Relaxed point defects in PtLi2SiGe2 (Cmcm)

Each is one defect in a periodic cell, named by the atoms that it adds and removes. Nearby atoms may have rearranged, and its site needn't be the most stable one. Unless it was free, the lattice is the bulk crystal's, which may come from another functional.

One interstitial H atom (Ge4HLi4Pt2Si2), relaxed in r2SCAN with the lattice free:
13
Lattice="-2.47 -4.4391 -0.0001 -10.3429 -8.5874 -0.0002 0.0001 0 -7.8758" pbc="T T T"
Li -7.858 -7.009 -7.465
Ge -8.83 -9.601 -5.944
Ge -3.825 -5.159 -5.944
Si -2.448 -2.95 -5.944
Li -7.858 -7.009 -4.423
Pt -10.205 -8.613 -3.957
Li -5.154 -5.612 -3.576
Si -10.726 -10.024 -2.006
Ge -8.6 -8.024 -2.006
H -4.429 -5.948 -2.006
Ge -3.607 -3.308 -2.006
Li -5.154 -5.612 -0.436
Pt -10.205 -8.613 -0.056
